Relaxed structures from a DFT study of Mo on Al's site at the antiphase boundary on (110) in NiAl (Pm-3m)

They can include metastable forms and reference structures, such as a clean host or a free molecule. Learned potentials proposed many of the starting structures, and made any amorphous part.

A guest at one site (Al71MoNi72), relaxed in r2SCAN:
144
Lattice="0 8.1003 0 -8.5917 0 0 -1.4319 -2.842 24.3886" pbc="T T T"
Ni -8.597 6.489 0.948
Ni -5.732 6.487 0.947
Al -7.164 0.413 0.952
Al -4.302 0.415 0.952
Al -1.436 0.415 0.951
Ni -8.595 2.44 0.953
Ni -5.735 2.438 0.954
Ni -2.868 2.439 0.956
Al -7.164 4.463 0.954
Al -4.302 4.462 0.952
Al -1.437 4.464 0.953
Ni -2.869 6.49 0.956
Ni -8.596 0.41 2.977
Ni -5.733 0.411 2.977
Ni -2.868 0.41 2.975
Al -7.165 2.438 2.977
Al -4.302 2.437 2.976
Al -1.436 2.437 2.976
Ni -8.597 4.465 2.979
Ni -5.732 4.465 2.979
Ni -2.869 4.459 2.977
Al -7.164 6.488 2.971
Al -4.303 6.488 2.973
Al -1.435 6.487 2.972
Al -7.165 0.412 4.999
Al -4.301 0.415 5
Al -1.439 0.416 5
Ni -8.599 2.439 5.001
Ni -5.731 2.439 5.001
Ni -2.87 2.439 4.999
Al -7.165 4.465 4.999
Al -4.301 4.462 5.002
Al -1.439 4.462 5.002
Ni -8.599 6.488 4.993
Ni -5.731 6.487 4.993
Ni -2.869 6.489 4.988
Ni -8.598 0.408 7.02
Ni -5.734 0.409 7.021
Ni -2.871 0.426 7.028
Al -7.165 2.437 7.017
Al -4.305 2.441 7.027
Al -1.434 2.441 7.028
Ni -8.595 4.473 7.023
Ni -5.738 4.473 7.024
Ni -2.869 4.47 7.028
Al -7.165 6.49 7.022
Al -4.298 6.489 7.011
Al -1.441 6.49 7.012
Ni -5.757 2.432 9.05
Ni -8.611 6.474 9.028
Ni -5.72 6.474 9.027
Ni -2.869 6.467 9.035
Al -7.165 0.396 9.062
Al -4.298 0.404 9.052
Al -1.443 0.404 9.05
Ni -8.574 2.431 9.052
Ni -2.871 2.428 9.056
Al -4.305 4.447 9.055
Al -1.435 4.447 9.056
Al -7.165 4.453 9.06
Al -4.302 2.427 11.038
Al -1.437 2.428 11.038
Al -7.165 6.494 11.012
Al -4.291 6.469 11.027
Al -1.447 6.469 11.028
Ni -8.644 0.386 11.07
Ni -5.684 0.382 11.075
Ni -2.869 0.395 11.068
Ni -8.573 4.452 11.084
Ni -5.76 4.451 11.087
Ni -2.87 4.45 11.062
Mo -7.164 2.369 11.163
Ni -4.274 -0.376 13.201
Ni -1.459 -0.375 13.2
Ni -7.166 -0.328 13.157
Al -2.868 1.66 13.237
Ni -7.164 3.745 13.218
Ni -4.32 3.69 13.18
Ni -1.418 3.691 13.18
Al -8.595 5.736 13.236
Al -5.734 5.737 13.237
Al -2.869 5.688 13.231
Al -8.616 1.646 13.272
Al -5.711 1.644 13.274
Al -8.596 -0.373 15.207
Al -5.732 -0.374 15.206
Al -2.868 -0.375 15.216
Ni -4.3 1.655 15.227
Ni -1.436 1.653 15.228
Al -8.6 3.681 15.222
Al -5.728 3.682 15.222
Al -2.868 3.677 15.198
Ni -7.165 5.704 15.221
Ni -4.299 5.702 15.217
Ni -1.437 5.7 15.217
Ni -7.165 1.644 15.263
Ni -7.163 -0.425 17.236
Ni -4.301 -0.41 17.24
Ni -1.436 -0.41 17.239
Ni -4.296 3.644 17.238
Ni -1.438 3.644 17.239
Al -8.597 5.671 17.246
Al -5.73 5.67 17.246
Al -2.868 5.672 17.245
Al -8.602 1.618 17.258
Al -5.727 1.619 17.258
Al -2.868 1.625 17.251
Ni -7.164 3.631 17.251
Al -8.596 -0.398 19.266
Al -5.733 -0.398 19.265
Al -2.867 -0.399 19.265
Ni -7.164 1.63 19.274
Ni -4.297 1.627 19.282
Ni -1.439 1.628 19.282
Al -8.599 3.652 19.267
Al -5.729 3.652 19.267
Al -2.868 3.653 19.266
Ni -7.164 5.679 19.268
Ni -4.3 5.678 19.271
Ni -1.436 5.68 19.27
Al -8.596 -2.418 21.291
Al -5.732 -2.418 21.292
Al -2.869 -2.42 21.292
Ni -7.164 -0.389 21.291
Ni -4.3 -0.394 21.29
Ni -1.437 -0.393 21.294
Al -8.595 1.631 21.295
Al -5.734 1.631 21.296
Al -2.869 1.63 21.298
Ni -7.164 3.662 21.291
Ni -4.3 3.657 21.292
Ni -1.437 3.658 21.293
Ni -7.164 -2.429 23.313
Ni -4.301 -2.425 23.314
Ni -1.436 -2.428 23.313
Al -8.595 -0.401 23.317
Al -5.733 -0.401 23.318
Al -2.869 -0.4 23.318
Ni -7.165 1.624 23.316
Ni -4.3 1.624 23.317
Ni -1.436 1.623 23.317
Al -8.596 3.649 23.315
Al -5.732 3.65 23.316
Al -2.87 3.65 23.317

A guest at one site (Al71MoNi72), relaxed in r2SCAN:
144
Lattice="0 8.1003 0 -8.5917 0 0 -1.4319 -2.842 24.3886" pbc="T T T"
Al -4.302 0.419 0.949
Al -1.436 0.42 0.949
Al -7.165 4.469 0.946
Al -4.301 4.47 0.948
Al -1.436 4.47 0.948
Al -7.165 0.42 0.951
Ni -8.596 2.448 0.954
Ni -5.733 2.447 0.954
Ni -2.87 2.444 0.952
Ni -8.596 6.492 0.954
Ni -5.734 6.492 0.955
Ni -2.868 6.496 0.952
Ni -8.597 0.418 2.98
Ni -5.733 0.418 2.981
Ni -2.869 0.418 2.976
Al -7.165 2.446 2.973
Al -4.301 2.444 2.97
Al -1.437 2.443 2.969
Ni -8.599 4.468 2.972
Ni -5.731 4.469 2.971
Ni -2.869 4.469 2.972
Al -7.165 6.494 2.974
Al -4.301 6.496 2.97
Al -1.437 6.496 2.97
Al -7.165 0.426 5.004
Al -4.301 0.426 5.001
Al -1.437 0.425 5.001
Ni -8.602 2.457 4.985
Ni -5.73 2.458 4.985
Ni -2.869 2.451 4.984
Al -7.165 4.475 5.001
Al -4.3 4.475 4.996
Al -1.439 4.477 4.997
Ni -8.599 6.493 4.985
Ni -5.73 6.494 4.986
Ni -2.871 6.5 4.987
Ni -8.598 0.441 7.037
Ni -5.733 0.439 7.037
Ni -2.871 0.435 7.024
Al -7.165 2.464 7.016
Al -4.298 2.456 7.017
Al -1.441 2.456 7.017
Ni -8.605 4.487 7.016
Ni -5.727 4.486 7.016
Ni -2.869 4.488 7.026
Al -7.165 6.501 7.019
Al -4.3 6.506 7.019
Al -1.439 6.507 7.017
Mo -7.166 0.41 9.09
Al -4.284 0.406 9.063
Al -1.454 0.407 9.062
Ni -8.609 2.447 9.056
Ni -5.724 2.446 9.059
Ni -2.87 2.44 9.05
Al -7.165 4.458 9.059
Al -4.295 4.457 9.058
Al -1.444 4.458 9.058
Ni -8.606 6.469 9.059
Ni -5.723 6.469 9.061
Ni -2.868 6.474 9.051
Al -4.289 2.427 11.045
Al -1.45 2.427 11.044
Al -4.293 6.477 11.047
Al -1.445 6.477 11.046
Ni -8.604 0.39 11.09
Ni -5.726 0.39 11.087
Ni -2.868 0.396 11.081
Al -7.166 2.452 11.051
Ni -8.619 4.445 11.077
Ni -5.713 4.445 11.076
Ni -2.87 4.45 11.081
Al -7.165 6.448 11.051
Ni -7.161 -0.373 13.189
Ni -4.305 -0.381 13.207
Ni -1.434 -0.381 13.207
Al -8.602 1.641 13.25
Al -5.726 1.643 13.249
Al -2.868 1.634 13.245
Ni -7.165 3.67 13.199
Ni -4.298 3.666 13.201
Ni -1.44 3.665 13.202
Al -8.601 5.689 13.239
Al -5.728 5.687 13.238
Al -2.868 5.688 13.246
Al -8.594 -0.392 15.209
Al -5.734 -0.391 15.21
Al -2.868 -0.389 15.212
Ni -7.164 1.632 15.231
Ni -4.3 1.637 15.229
Ni -1.436 1.636 15.231
Al -8.596 3.66 15.21
Al -5.733 3.66 15.21
Al -2.868 3.66 15.212
Ni -7.164 5.678 15.219
Ni -4.302 5.687 15.228
Ni -1.435 5.687 15.227
Ni -7.163 -0.414 17.233
Ni -4.299 -0.416 17.238
Ni -1.436 -0.415 17.239
Al -8.597 1.615 17.25
Ni -7.164 3.632 17.241
Ni -4.302 3.636 17.236
Ni -1.433 3.636 17.235
Al -8.595 5.666 17.248
Al -5.735 5.666 17.248
Al -2.867 5.665 17.249
Al -5.731 1.615 17.251
Al -2.869 1.617 17.251
Al -8.595 -0.404 19.264
Al -5.733 -0.404 19.264
Al -2.869 -0.404 19.265
Ni -7.165 1.625 19.274
Ni -4.3 1.621 19.275
Ni -1.435 1.621 19.275
Al -8.597 3.648 19.265
Al -5.731 3.647 19.266
Al -2.868 3.646 19.263
Ni -7.163 5.674 19.272
Ni -4.301 5.672 19.273
Ni -1.437 5.673 19.275
Al -8.595 -2.423 21.293
Al -5.734 -2.423 21.293
Al -2.868 -2.423 21.293
Ni -7.165 -0.394 21.289
Ni -4.3 -0.398 21.291
Ni -1.436 -0.396 21.29
Al -8.596 1.628 21.293
Al -5.731 1.627 21.292
Al -2.87 1.627 21.293
Ni -7.164 3.652 21.289
Ni -4.3 3.655 21.292
Ni -1.438 3.653 21.29
Ni -7.167 -2.424 23.313
Ni -4.3 -2.423 23.311
Ni -1.434 -2.423 23.312
Al -8.596 -0.398 23.316
Al -5.734 -0.4 23.316
Al -2.868 -0.399 23.316
Ni -7.163 1.626 23.308
Ni -4.3 1.627 23.316
Ni -1.438 1.627 23.308
Al -8.596 3.652 23.316
Al -5.734 3.653 23.316
Al -2.868 3.653 23.317

A guest at one site (Al71MoNi72), relaxed in r2SCAN:
144
Lattice="0 8.1003 0 -8.5917 0 0 -1.4319 -2.842 24.3886" pbc="T T T"
Al -7.165 0.416 0.948
Al -4.3 0.419 0.942
Al -1.439 0.418 0.942
Ni -2.869 2.443 0.95
Al -7.165 4.47 0.946
Al -4.3 4.467 0.942
Al -1.439 4.467 0.941
Ni -8.6 6.493 0.945
Ni -5.73 6.493 0.945
Ni -2.869 6.493 0.948
Ni -8.598 2.443 0.954
Ni -5.732 2.443 0.954
Ni -8.603 0.41 2.961
Ni -5.727 0.411 2.962
Ni -2.871 0.413 2.968
Al -7.165 2.442 2.971
Al -4.298 2.443 2.966
Al -1.441 2.442 2.966
Ni -8.603 4.471 2.96
Ni -5.728 4.472 2.959
Ni -2.87 4.469 2.967
Al -7.165 6.492 2.971
Al -4.302 6.492 2.967
Al -1.437 6.492 2.967
Al -7.166 0.412 4.99
Al -4.298 0.421 5.002
Al -1.442 0.422 5.001
Ni -8.612 2.446 4.986
Ni -5.721 2.444 4.986
Ni -2.872 2.446 4.986
Al -7.165 4.482 4.987
Al -4.299 4.471 5
Al -1.442 4.472 5
Ni -8.607 6.497 4.983
Ni -5.724 6.497 4.984
Ni -2.87 6.496 4.988
Ni -8.607 0.421 7.035
Ni -5.724 0.421 7.039
Ni -2.869 0.422 7.042
Mo -7.167 2.448 7.014
Al -4.286 2.451 7.028
Al -1.453 2.451 7.027
Ni -8.601 4.49 7.032
Ni -5.732 4.489 7.036
Ni -2.87 4.49 7.039
Al -7.165 6.501 7.025
Al -4.297 6.499 7.024
Al -1.443 6.5 7.025
Al -7.165 0.395 9.081
Al -4.3 0.404 9.076
Al -1.437 0.404 9.076
Ni -8.589 2.43 9.063
Ni -5.741 2.43 9.06
Ni -2.868 2.427 9.063
Al -7.165 4.466 9.079
Al -4.299 4.452 9.073
Al -1.439 4.453 9.072
Ni -8.607 6.479 9.061
Ni -5.724 6.479 9.062
Ni -2.87 6.479 9.059
Al -4.302 2.425 11.048
Al -1.436 2.424 11.05
Al -7.165 6.475 11.038
Al -4.3 6.476 11.047
Al -1.437 6.477 11.047
Ni -8.6 0.386 11.096
Ni -5.728 0.387 11.094
Ni -2.87 0.395 11.085
Al -7.165 2.423 11.053
Ni -8.604 4.447 11.088
Ni -5.725 4.448 11.089
Ni -2.867 4.444 11.086
Ni -7.165 -0.38 13.206
Ni -4.298 -0.379 13.21
Ni -1.438 -0.378 13.209
Al -8.598 1.64 13.243
Al -5.729 1.64 13.243
Al -2.867 1.645 13.241
Ni -7.163 3.671 13.206
Ni -4.304 3.674 13.207
Ni -1.43 3.674 13.209
Al -8.593 5.695 13.238
Al -5.733 5.694 13.239
Al -2.867 5.689 13.242
Al -8.595 -0.382 15.211
Al -5.733 -0.382 15.21
Al -2.867 -0.384 15.212
Ni -7.163 1.646 15.225
Ni -4.298 1.642 15.228
Ni -1.437 1.643 15.229
Al -8.596 3.667 15.21
Al -5.731 3.667 15.21
Al -2.868 3.668 15.21
Ni -7.163 5.693 15.228
Ni -4.302 5.693 15.224
Ni -1.432 5.693 15.225
Ni -7.161 -0.409 17.238
Ni -4.3 -0.411 17.234
Ni -1.437 -0.411 17.238
Al -8.595 1.62 17.248
Al -5.732 1.621 17.249
Ni -7.164 3.642 17.234
Ni -4.299 3.639 17.235
Ni -1.435 3.64 17.235
Al -8.596 5.672 17.249
Al -5.731 5.671 17.249
Al -2.868 5.67 17.247
Al -2.869 1.621 17.25
Al -8.595 -0.402 19.264
Al -5.733 -0.402 19.265
Al -2.868 -0.402 19.264
Ni -7.164 1.624 19.27
Ni -4.299 1.623 19.274
Ni -1.436 1.624 19.271
Al -8.596 3.648 19.262
Al -5.731 3.648 19.262
Al -2.869 3.648 19.262
Ni -7.164 5.671 19.27
Ni -4.3 5.674 19.273
Ni -1.437 5.672 19.271
Al -8.596 -2.421 21.291
Al -5.734 -2.42 21.291
Al -2.867 -2.42 21.291
Ni -7.167 -0.394 21.289
Ni -4.3 -0.394 21.286
Ni -1.434 -0.393 21.288
Al -8.596 1.629 21.291
Al -5.734 1.628 21.291
Al -2.867 1.629 21.291
Ni -7.164 3.656 21.281
Ni -4.301 3.656 21.291
Ni -1.437 3.656 21.282
Ni -7.166 -2.425 23.314
Ni -4.3 -2.423 23.308
Ni -1.436 -2.426 23.313
Al -8.597 -0.398 23.314
Al -5.734 -0.398 23.311
Al -2.868 -0.398 23.311
Ni -7.165 1.629 23.313
Ni -4.301 1.627 23.308
Ni -1.436 1.63 23.313
Al -8.597 3.652 23.308
Al -5.734 3.653 23.31
Al -2.868 3.653 23.31

A guest at one site (Al71MoNi72), relaxed in r2SCAN:
144
Lattice="0 8.1003 0 -8.5917 0 0 -1.4319 -2.842 24.3886" pbc="T T T"
Al -7.165 0.41 0.94
Al -4.298 0.417 0.947
Al -1.44 0.418 0.945
Ni -8.606 2.444 0.948
Ni -5.726 2.441 0.947
Ni -2.87 2.443 0.944
Al -7.165 4.475 0.94
Al -4.298 4.468 0.946
Al -1.441 4.468 0.945
Ni -8.605 6.493 0.939
Ni -5.725 6.493 0.939
Ni -2.869 6.494 0.947
Ni -8.605 0.409 2.982
Ni -5.723 0.409 2.984
Ni -2.869 0.405 2.98
Mo -7.165 2.443 2.983
Al -4.282 2.443 2.978
Al -1.456 2.443 2.977
Ni -8.605 4.475 2.98
Ni -5.726 4.475 2.983
Ni -2.87 4.477 2.98
Al -7.165 6.494 2.979
Al -4.298 6.492 2.977
Al -1.44 6.493 2.977
Al -7.165 0.414 5.023
Al -4.296 0.422 5.017
Al -1.441 0.422 5.016
Ni -8.612 2.447 5.01
Ni -5.717 2.446 5.007
Ni -2.868 2.448 5.011
Al -7.164 4.481 5.023
Al -4.296 4.473 5.017
Al -1.441 4.473 5.015
Ni -8.607 6.498 5.015
Ni -5.723 6.497 5.015
Ni -2.869 6.497 5.006
Al -7.165 2.453 7.031
Al -4.298 2.453 7.037
Al -1.44 2.452 7.037
Al -7.165 6.502 7.031
Al -4.3 6.502 7.035
Al -1.437 6.503 7.035
Ni -8.601 0.427 7.057
Ni -5.728 0.427 7.056
Ni -2.869 0.43 7.052
Ni -8.602 4.49 7.055
Ni -5.729 4.491 7.056
Ni -2.867 4.486 7.051
Al -7.165 0.404 9.073
Al -4.3 0.406 9.077
Al -1.437 0.406 9.076
Ni -8.599 2.43 9.053
Ni -5.73 2.431 9.053
Ni -2.868 2.43 9.059
Al -7.164 4.457 9.071
Al -4.299 4.455 9.075
Al -1.439 4.455 9.076
Ni -8.6 6.48 9.06
Ni -5.731 6.48 9.06
Ni -2.869 6.481 9.058
Al -7.165 2.429 11.04
Al -4.302 2.427 11.043
Al -1.435 2.429 11.043
Al -7.164 6.477 11.043
Al -4.299 6.479 11.044
Al -1.439 6.479 11.044
Ni -8.595 0.395 11.078
Ni -5.736 0.395 11.078
Ni -2.867 0.399 11.077
Ni -5.731 4.449 11.075
Ni -2.87 4.446 11.08
Ni -8.596 4.45 11.073
Ni -7.163 -0.377 13.199
Ni -4.299 -0.376 13.199
Ni -1.439 -0.377 13.202
Al -8.596 1.641 13.234
Al -5.733 1.642 13.235
Al -2.869 1.644 13.234
Ni -7.165 3.676 13.195
Ni -4.301 3.674 13.199
Ni -1.435 3.674 13.197
Al -8.596 5.693 13.235
Al -5.73 5.693 13.235
Al -2.869 5.691 13.236
Al -8.596 -0.386 15.205
Al -5.733 -0.386 15.206
Al -2.868 -0.385 15.206
Ni -7.164 1.64 15.218
Ni -4.3 1.639 15.22
Ni -1.436 1.64 15.218
Al -8.596 3.664 15.202
Al -5.732 3.664 15.203
Al -2.869 3.665 15.204
Ni -7.164 5.688 15.217
Ni -4.301 5.691 15.222
Ni -1.436 5.689 15.219
Ni -7.167 -0.414 17.23
Ni -4.3 -0.414 17.229
Ni -1.434 -0.413 17.229
Al -8.596 1.617 17.243
Al -5.734 1.616 17.243
Al -2.867 1.617 17.244
Ni -7.163 3.636 17.223
Ni -4.301 3.636 17.232
Ni -1.437 3.636 17.223
Al -8.596 5.668 17.243
Al -5.734 5.669 17.244
Al -2.867 5.668 17.244
Al -8.596 -0.402 19.259
Al -5.734 -0.403 19.257
Al -2.867 -0.403 19.257
Ni -7.165 1.626 19.269
Ni -4.301 1.622 19.266
Ni -1.435 1.625 19.269
Al -8.596 3.647 19.254
Al -5.733 3.648 19.256
Al -2.868 3.647 19.256
Ni -7.166 5.671 19.27
Ni -4.3 5.674 19.267
Ni -1.435 5.67 19.268
Al -8.597 -2.424 21.286
Al -5.732 -2.421 21.282
Al -2.87 -2.421 21.282
Ni -7.165 -0.395 21.288
Ni -4.301 -0.396 21.284
Ni -1.437 -0.396 21.289
Al -8.597 1.63 21.286
Al -5.732 1.627 21.282
Al -2.87 1.627 21.282
Ni -7.162 3.655 21.281
Ni -4.301 3.654 21.282
Ni -1.439 3.655 21.281
Ni -7.16 -2.432 23.298
Ni -4.302 -2.427 23.303
Ni -1.441 -2.433 23.297
Al -8.597 -0.4 23.31
Al -5.731 -0.398 23.306
Al -2.871 -0.399 23.307
Ni -7.161 1.632 23.298
Ni -4.301 1.628 23.302
Ni -1.441 1.632 23.299
Al -8.597 3.651 23.311
Al -5.733 3.65 23.306
Al -2.869 3.651 23.307

A guest at one site (Al71MoNi72), relaxed in r2SCAN:
144
Lattice="0 8.1003 0 -8.5917 0 0 -1.4319 -2.842 24.3886" pbc="T T T"
Mo -7.165 0.422 0.955
Al -4.283 0.421 0.953
Al -1.455 0.421 0.953
Ni -8.605 2.455 0.955
Ni -5.725 2.454 0.958
Ni -2.87 2.457 0.956
Al -7.165 4.472 0.954
Al -4.297 4.471 0.953
Al -1.441 4.471 0.953
Ni -8.605 6.489 0.955
Ni -5.723 6.489 0.959
Ni -2.868 6.486 0.956
Ni -8.606 0.418 2.99
Ni -5.721 0.416 2.988
Ni -2.868 0.417 2.993
Al -4.297 2.444 2.987
Al -1.44 2.444 2.985
Al -7.164 2.453 2.994
Ni -8.606 4.467 2.995
Ni -5.724 4.467 2.995
Ni -2.868 4.467 2.99
Al -7.165 6.486 2.994
Al -4.296 6.493 2.987
Al -1.44 6.494 2.986
Al -7.165 0.424 5.015
Al -4.299 0.424 5.019
Al -1.439 0.423 5.019
Ni -8.601 2.455 5.017
Ni -5.728 2.456 5.018
Ni -2.867 2.45 5.011
Al -7.165 4.474 5.013
Al -4.3 4.473 5.018
Al -1.437 4.474 5.019
Ni -8.601 6.493 5.018
Ni -5.727 6.493 5.017
Ni -2.869 6.495 5.011
Ni -8.598 0.433 7.04
Ni -5.732 0.433 7.04
Ni -2.869 0.433 7.044
Al -7.164 2.453 7.031
Al -4.299 2.451 7.035
Al -1.438 2.451 7.035
Ni -8.599 4.482 7.047
Ni -5.731 4.482 7.048
Ni -2.869 4.483 7.047
Al -7.164 6.5 7.032
Al -4.299 6.502 7.036
Al -1.438 6.502 7.035
Al -7.165 0.401 9.068
Al -4.302 0.402 9.07
Al -1.436 0.402 9.071
Ni -8.597 2.428 9.052
Ni -5.732 2.429 9.053
Ni -2.87 2.426 9.057
Al -7.165 4.452 9.075
Al -4.302 4.452 9.072
Al -1.436 4.452 9.072
Ni -8.596 6.474 9.054
Ni -5.734 6.474 9.053
Ni -2.868 6.478 9.056
Al -7.165 2.424 11.037
Al -4.302 2.425 11.04
Al -1.437 2.423 11.039
Al -7.165 6.473 11.04
Al -4.302 6.475 11.04
Al -1.436 6.476 11.039
Ni -8.593 0.393 11.074
Ni -5.734 0.392 11.076
Ni -2.871 0.393 11.076
Ni -8.599 4.441 11.081
Ni -5.732 4.442 11.082
Ni -2.868 4.444 11.074
Ni -7.166 -0.378 13.196
Ni -4.298 -0.38 13.198
Ni -1.438 -0.379 13.195
Al -8.596 1.64 13.231
Al -5.732 1.639 13.232
Al -2.869 1.64 13.232
Ni -7.165 3.67 13.195
Ni -4.301 3.671 13.199
Ni -1.437 3.668 13.197
Al -8.597 5.69 13.233
Al -5.734 5.691 13.235
Al -2.867 5.689 13.233
Al -8.596 -0.386 15.203
Al -5.735 -0.387 15.203
Al -2.866 -0.387 15.204
Ni -7.164 1.639 15.212
Ni -4.3 1.639 15.22
Ni -1.436 1.639 15.212
Al -8.596 3.664 15.203
Al -5.735 3.665 15.203
Al -2.867 3.665 15.204
Ni -7.167 5.69 15.218
Ni -4.3 5.69 15.215
Ni -1.435 5.69 15.217
Ni -7.164 -0.411 17.231
Ni -4.301 -0.414 17.226
Ni -1.435 -0.41 17.23
Al -8.597 1.618 17.237
Al -5.734 1.618 17.239
Al -2.868 1.618 17.239
Ni -7.165 3.634 17.231
Ni -4.3 3.638 17.226
Ni -1.436 3.634 17.229
Al -8.597 5.668 17.242
Al -5.734 5.668 17.24
Al -2.868 5.669 17.24
Al -8.597 -0.4 19.256
Al -5.731 -0.402 19.252
Al -2.87 -0.403 19.252
Ni -7.162 1.624 19.262
Ni -4.301 1.624 19.264
Ni -1.439 1.624 19.262
Al -8.597 3.647 19.256
Al -5.732 3.649 19.252
Al -2.869 3.649 19.252
Ni -7.165 5.674 19.27
Ni -4.301 5.673 19.266
Ni -1.437 5.674 19.27
Al -8.597 -2.42 21.285
Al -5.731 -2.42 21.282
Al -2.871 -2.421 21.282
Ni -7.161 -0.387 21.272
Ni -4.301 -0.391 21.278
Ni -1.442 -0.387 21.273
Al -8.597 1.63 21.286
Al -5.733 1.629 21.281
Al -2.869 1.63 21.281
Ni -1.441 3.649 21.273
Ni -7.16 3.65 21.273
Ni -4.303 3.654 21.277
Ni -7.159 -2.422 23.305
Ni -4.301 -2.421 23.302
Ni -1.444 -2.422 23.308
Al -8.597 -0.387 23.302
Al -5.73 -0.396 23.309
Al -2.872 -0.396 23.309
Ni -7.156 1.629 23.299
Ni -4.301 1.629 23.304
Ni -1.445 1.63 23.299
Al -8.597 3.646 23.303
Al -5.73 3.654 23.31
Al -2.873 3.654 23.309
